Relaxed point defects in Ba2AgAsS (P63/mmc)

Each is one defect in a periodic cell, named by the atoms that it adds and removes. Nearby atoms may have rearranged, and its site needn't be the most stable one. Unless it was free, the lattice is the bulk crystal's, which may come from another functional.

One Ag vacancy (Ag13As14Ba28S14), relaxed in r2SCAN+rVV10:
69
Lattice="-9.1542 -7.9278 0 11.4428 -3.9639 0 0 0 16.249" pbc="T T T"
S -4.595 -7.926 0.004
S 0.008 -7.944 0.004
S 4.564 -7.934 0.008
S 6.877 -3.972 0.008
S -2.278 -3.949 0.004
S 2.29 -3.95 0.008
Ba -2.297 -9.251 1.812
Ba -4.574 -5.277 1.812
Ba 0.006 -5.292 1.812
Ba 4.577 -5.285 1.809
Ba 2.289 -9.326 1.886
Ba 9.22 -5.246 1.886
Ba 2.222 -1.284 1.886
As -0.034 -10.549 4.062
Ag -4.57 -7.918 4.062
Ag -0.012 -7.927 4.062
Ag 4.604 -7.926 4.062
As -6.831 -6.588 4.062
As -2.289 -6.606 4.062
As 2.302 -6.627 4.062
As 6.877 -6.585 4.062
Ag -2.284 -3.975 4.062
Ag 2.277 -3.988 4.062
Ag 6.851 -3.942 4.062
As -0.001 -2.682 4.062
As 4.553 -2.644 4.062
Ba 2.289 -9.326 6.238
Ba 9.22 -5.246 6.238
Ba 2.222 -1.284 6.238
Ba -2.297 -9.251 6.313
Ba -4.574 -5.277 6.313
Ba 0.006 -5.292 6.313
Ba 4.577 -5.285 6.315
S -4.595 -7.926 8.12
S 0.008 -7.944 8.12
S 4.564 -7.934 8.116
S 6.877 -3.972 8.116
S -2.278 -3.949 8.12
S 2.29 -3.95 8.116
S 0 0 8.132
Ba -0.002 -10.573 9.922
Ba -6.867 -6.604 9.922
Ba -2.289 -6.606 9.918
Ba 2.288 -6.613 9.913
Ba 6.871 -6.604 9.913
Ba 0.003 -2.643 9.922
Ba 4.572 -2.639 9.913
As -2.29 -9.248 12.187
As 2.288 -9.248 12.187
Ag -4.577 -7.927 12.187
Ag 0 -7.928 12.187
Ag 4.579 -7.925 12.187
As -4.576 -5.285 12.187
As 0 -5.286 12.187
As 4.577 -5.285 12.187
As 9.154 -5.286 12.187
Ag -2.288 -3.964 12.187
Ag 2.29 -3.967 12.187
Ag 6.862 -3.964 12.187
As 2.289 -1.322 12.187
Ag 0 0 12.187
Ba -0.002 -10.573 14.451
Ba -6.867 -6.604 14.451
Ba -2.289 -6.606 14.456
Ba 2.288 -6.613 14.461
Ba 6.871 -6.604 14.461
Ba 0.003 -2.643 14.451
Ba 4.572 -2.639 14.461
S 0 0 16.242
